Relaxed point defects in TiAl3 (I4/mmm)

Each is one defect in a periodic cell, named by the atoms that it adds and removes. Nearby atoms may have rearranged, and its site needn't be the most stable one. Unless it was free, the lattice is the bulk crystal's, which may come from another functional.

Zn in place of one Ti atom (Al48Ti15Zn), relaxed in r2SCAN:
64
Lattice="7.6478 7.6478 0 0 -7.6478 8.5617 15.2957 -15.2957 17.1234" pbc="T T T"
Zn 0 0 0
Al 1.913 1.913 0
Ti 3.824 3.824 0
Al 5.735 5.735 0
Al 3.829 1.913 2.137
Al 5.735 3.819 2.137
Al 1.962 0 2.152
Al 7.648 5.686 2.152
Al 0 -3.824 4.281
Al 3.824 -3.824 4.281
Ti 1.902 -1.902 4.254
Ti 5.746 -1.902 4.308
Al 3.824 0 4.281
Al 7.648 0 4.314
Ti 9.55 1.902 4.308
Al 3.829 -5.735 6.425
Al 5.735 -3.829 6.425
Al 7.648 -1.962 6.41
Al 9.61 0 6.41
Ti 3.843 -7.648 8.562
Ti 7.648 -7.648 8.562
Al 5.736 -5.736 8.562
Al 9.56 -5.736 8.562
Ti 7.648 -3.843 8.562
Ti 11.472 -3.824 8.562
Al 9.561 -1.913 8.562
Al 13.384 -1.912 8.562
Al 7.648 -9.559 10.709
Al 5.737 -7.648 10.709
Al 9.559 -7.648 10.709
Al 7.648 -5.737 10.709
Al 11.467 -5.735 10.699
Al 9.561 -3.829 10.699
Al 13.383 -3.819 10.699
Al 11.477 -1.913 10.699
Al 7.648 -11.472 12.843
Al 11.472 -11.472 12.843
Al 11.472 -7.648 12.843
Ti 13.394 -5.746 12.816
Ti 9.55 -9.55 12.869
Al 11.467 -13.383 14.986
Al 9.561 -11.477 14.986
Al 13.383 -11.467 14.986
Al 11.477 -9.561 14.986
Al 15.296 -9.559 14.976
Al 13.385 -7.648 14.976
Al 17.206 -7.648 14.976
Al 15.296 -5.737 14.976
Ti 11.452 -15.296 17.123
Al 13.383 -13.383 17.123
Ti 15.296 -11.452 17.123
Al 17.207 -9.56 17.123
Al 13.334 -15.296 19.275
Al 15.296 -13.334 19.275
Al 17.209 -11.467 19.26
Al 19.115 -9.561 19.26
Ti 13.394 -17.198 21.378
Al 15.296 -15.296 21.371
Ti 17.198 -13.394 21.378
Ti 21.042 -13.394 21.431
Al 15.296 -20.981 23.533
Al 17.209 -19.115 23.548
Al 19.115 -17.209 23.548
Al 20.981 -15.296 23.533

One Ti vacancy (Al48Ti15), relaxed in r2SCAN:
63
Lattice="7.6478 7.6478 0 0 -7.6478 8.5617 15.2957 -15.2957 17.1234" pbc="T T T"
Al 1.811 1.811 0
Ti 3.824 3.824 0
Al 5.837 5.837 0
Al 3.826 1.915 2.134
Al 5.733 3.822 2.134
Al 1.961 0 2.165
Al 7.648 5.687 2.165
Al 0 -3.824 4.281
Al 3.824 -3.824 4.281
Ti 1.906 -1.906 4.262
Ti 5.742 -1.906 4.299
Al 3.824 0 4.281
Al 7.648 0 4.313
Ti 9.554 1.906 4.299
Al 3.826 -5.733 6.428
Al 5.733 -3.826 6.428
Al 7.648 -1.961 6.396
Al 9.609 0 6.396
Ti 3.83 -7.648 8.562
Ti 7.648 -7.648 8.562
Al 5.733 -5.733 8.562
Al 9.563 -5.733 8.562
Ti 7.648 -3.83 8.562
Ti 11.472 -3.824 8.562
Al 13.381 -1.915 8.562
Al 9.459 -1.811 8.562
Al 7.648 -9.562 10.707
Al 5.734 -7.648 10.707
Al 9.562 -7.648 10.707
Al 7.648 -5.734 10.707
Al 11.47 -5.733 10.695
Al 9.563 -3.826 10.695
Al 13.381 -3.822 10.695
Al 11.474 -1.915 10.695
Al 7.648 -11.472 12.843
Al 11.472 -11.472 12.843
Al 11.472 -7.648 12.843
Ti 13.39 -5.742 12.824
Ti 9.554 -9.554 12.861
Al 11.47 -13.381 14.99
Al 9.563 -11.474 14.99
Al 13.381 -11.47 14.99
Al 11.474 -9.563 14.99
Al 15.296 -9.562 14.978
Al 13.382 -7.648 14.978
Al 17.21 -7.648 14.978
Al 15.296 -5.734 14.978
Ti 11.466 -15.296 17.123
Al 13.484 -13.484 17.123
Ti 15.296 -11.466 17.123
Al 17.211 -9.563 17.123
Al 13.334 -15.296 19.289
Al 15.296 -13.334 19.289
Al 17.21 -11.47 19.257
Al 19.118 -9.563 19.257
Ti 13.39 -17.201 21.386
Al 15.296 -15.296 21.372
Ti 17.201 -13.39 21.386
Ti 21.038 -13.39 21.423
Al 15.296 -20.982 23.52
Al 20.982 -15.296 23.52
Al 17.21 -19.118 23.552
Al 19.118 -17.21 23.552

One Al vacancy (Al47Ti16, net moment 1.6 μB), relaxed in r2SCAN:
63
Lattice="7.6478 7.6478 0 0 -7.6478 8.5617 15.2957 -15.2957 17.1234" pbc="T T T"
Ti 3.824 3.824 0
Al 3.827 1.912 2.14
Al 5.736 3.821 2.14
Al 3.824 -3.824 4.281
Ti 1.921 -1.921 4.281
Ti 5.733 -1.915 4.281
Al 7.648 0 4.281
Ti 9.563 1.915 4.281
Al 3.821 -5.736 6.421
Al 1.912 -3.827 6.421
Al 5.736 -3.821 6.421
Al 3.827 -1.912 6.421
Al 7.648 -1.91 6.426
Al 9.558 0 6.426
Ti 3.824 -7.648 8.562
Al 5.738 -5.738 8.551
Ti 7.648 -3.824 8.562
Ti 11.472 -3.824 8.562
Al 9.557 -1.91 8.572
Al 3.827 -9.56 10.702
Al 5.737 -7.648 10.697
Al 9.558 -7.648 10.697
Al 7.648 -5.737 10.697
Al 11.469 -5.736 10.702
Al 9.56 -3.827 10.702
Al 13.384 -3.821 10.702
Al 15.296 -1.91 10.697
Al 11.472 -11.472 12.843
Ti 9.563 -9.563 12.843
Ti 13.375 -9.569 12.843
Al 11.498 -7.648 12.843
Ti 13.375 -5.727 12.843
Ti 17.216 -5.727 12.843
Al 15.296 -3.85 12.843
Al 11.475 -13.384 14.983
Al 9.56 -11.469 14.983
Al 13.384 -11.475 14.983
Al 11.469 -9.56 14.983
Al 15.296 -9.553 14.959
Al 13.391 -7.648 14.959
Al 17.201 -7.648 14.959
Al 15.296 -5.743 14.959
Ti 11.472 -15.296 17.123
Ti 15.296 -15.296 17.131
Al 9.557 -13.386 17.113
Al 13.386 -13.386 17.134
Al 17.205 -13.386 17.134
Ti 15.296 -11.472 17.123
Al 13.386 -9.557 17.113
Al 17.205 -9.557 17.113
Al 21.034 -9.557 17.134
Ti 15.296 -7.648 17.116
Al 11.469 -17.208 19.264
Al 15.296 -17.201 19.288
Al 13.391 -15.296 19.288
Al 17.201 -15.296 19.288
Al 15.296 -13.391 19.288
Al 17.208 -11.469 19.264
Al 15.296 -19.093 21.404
Al 19.093 -15.296 21.404
Ti 21.028 -13.38 21.404
Al 15.296 -21.033 23.55
Al 21.033 -15.296 23.55
